Relaxed crystal structures

Bi3InTa4O16 (P2), relaxed in HSE06:
{"group": "P2", "cell": {"a": 11.533, "b": 4.977, "c": 5.654, "beta": 87.4}, "sites": [["In", "1a", 0, 0.7161, 0], ["Bi", "1b", 0, 0.289, 0.5], ["Bi", "1c", 0.5, 0.78, 0], ["Bi", "1d", 0.5, 0.2179, 0.5], ["Ta", "2e", 0.2444, 0.2422, 0.1118], ["Ta", "2e", 0.2482, 0.744, 0.6105], ["O", "2e", 0.302, 0.4766, 0.8701], ["O", "2e", 0.1677, -0.0304, 0.9345], ["O", "2e", 0.306, 0.5194, 0.3722], ["O", "2e", 0.1989, 0.0334, 0.4226], ["O", "2e", 0.1021, 0.4309, 0.1735], ["O", "2e", 0.4012, 0.0858, 0.1718], ["O", "2e", 0.0927, 0.6025, 0.6665], ["O", "2e", 0.3974, 0.9197, 0.6833]]}

CaBi2Ta2O9 (Cmc21), relaxed in HSEsol:
{"group": "Cmc2_1", "cell": {"a": 24.909, "b": 5.39, "c": 5.446}, "sites": [["Ca", "4a", 0, 0.2446, 0], ["Bi", "8b", 0.1991, 0.2207, 0.0474], ["Ta", "8b", 0.0815, 0.2521, 0.4648], ["O", "4a", 0, 0.3277, 0.4303], ["O", "8b", 0.0612, 0.0364, 0.7344], ["O", "8b", 0.0858, 0.4477, 0.1514], ["O", "8b", 0.1544, 0.1705, 0.4519], ["O", "8b", 0.2513, 0.4821, 0.2666]]}

NaBi5Ta4O18 (Cm), relaxed in HSE06:
{"group": "Cm", "cell": {"a": 5.466, "b": 25.317, "c": 5.535, "beta": 90.19}, "sites": [["Na", "2a", -0.0063, 0, -0.0059], ["Bi", "2a", 0.483, 0, 0.5274], ["Bi", "4b", 0.0431, 0.3009, 0.5666], ["Bi", "4b", 0.48, 0.2997, 0.0652], ["Ta", "4b", 0.0028, 0.4172, 0.9739], ["Ta", "4b", 0.4992, 0.4182, 0.4656], ["O", "2a", 0.079, 0, 0.4403], ["O", "2a", 0.4362, 0, 0.9225], ["O", "4b", 0.0805, 0.3455, 0.9457], ["O", "4b", 0.2219, 0.0873, 0.1707], ["O", "4b", 0.2291, 0.4351, 0.2274], ["O", "4b", 0.2351, 0.2518, 0.2728], ["O", "4b", 0.282, 0.2514, 0.7756], ["O", "4b", 0.2798, 0.4364, 0.724], ["O", "4b", 0.2995, 0.0834, 0.6609], ["O", "4b", 0.4317, 0.3456, 0.4574]]}

CaBiTaO5 (P21/c), relaxed in HSE06:
{"group": "P2_1/c", "cell": {"a": 7.533, "b": 5.445, "c": 11.198, "beta": 109.65}, "sites": [["Ta", "2a", 0, 0, 0], ["Ta", "2b", 0.5, 0, 0], ["Ca", "4e", 0.3513, 0.4439, 0.1833], ["Bi", "4e", 0.8305, 0.5, 0.1372], ["O", "4e", 0.2555, 0.1164, 0.0135], ["O", "4e", 0.0461, 0.1663, 0.174], ["O", "4e", 0.0998, 0.6948, 0.0818], ["O", "4e", 0.6226, 0.2141, 0.1474], ["O", "4e", 0.5351, 0.7308, 0.1247]]}

CaBiTaO5 (P1), relaxed in HSE06:
{"group": "P1", "cell": {"a": 7.618, "b": 5.479, "c": 11.342, "alpha": 92.6, "beta": 110.42, "gamma": 90.94}, "sites": [["Ta", "1a", 0.012, 0.02, 0.005], ["Ta", "1a", 0.0065, 0.502, 0.5117], ["Ta", "1a", 0.5188, 0.0055, 0.0139], ["Ta", "1a", 0.5086, 0.5056, 0.5158], ["Ca", "1a", 0.3492, 0.4591, 0.1903], ["Ca", "1a", 0.6557, 0.9434, 0.3266], ["Ca", "1a", 0.6772, 0.5656, 0.8272], ["Ca", "1a", 0.3658, 0.0612, 0.691], ["Bi", "1a", 0.8446, 0.5017, 0.1479], ["Bi", "1a", 0.2014, -0.0105, 0.3348], ["Bi", "1a", 0.2248, 0.5005, 0.8791], ["Bi", "1a", 0.8749, 0.0099, 0.6485], ["O", "1a", 0.2741, 0.1224, 0.0248], ["O", "1a", 0.7596, 0.637, 0.5193], ["O", "1a", 0.7586, 0.9064, 0.9987], ["O", "1a", 0.2441, 0.3998, 0.5042], ["O", "1a", 0.0654, 0.245, 0.1795], ["O", "1a", 0.9235, 0.6229, 0.3425], ["O", "1a", 0.9821, 0.8093, 0.8605], ["O", "1a", 0.0987, 0.3336, 0.6955], ["O", "1a", 0.117, 0.7863, 0.1488], ["O", "1a", 0.8735, 0.1846, 0.4758], ["O", "1a", 0.9178, 0.3089, 0.9299], ["O", "1a", 0.1019, 0.8024, 0.6083], ["O", "1a", 0.6512, 0.2161, 0.1665], ["O", "1a", 0.4159, 0.7154, 0.3654], ["O", "1a", 0.3992, 0.7952, 0.857], ["O", "1a", 0.6146, 0.2822, 0.6443], ["O", "1a", 0.5193, 0.7436, 0.1208], ["O", "1a", 0.447, 0.223, 0.3653], ["O", "1a", 0.4861, 0.2838, 0.8924], ["O", "1a", 0.5204, 0.7532, 0.6366]]}
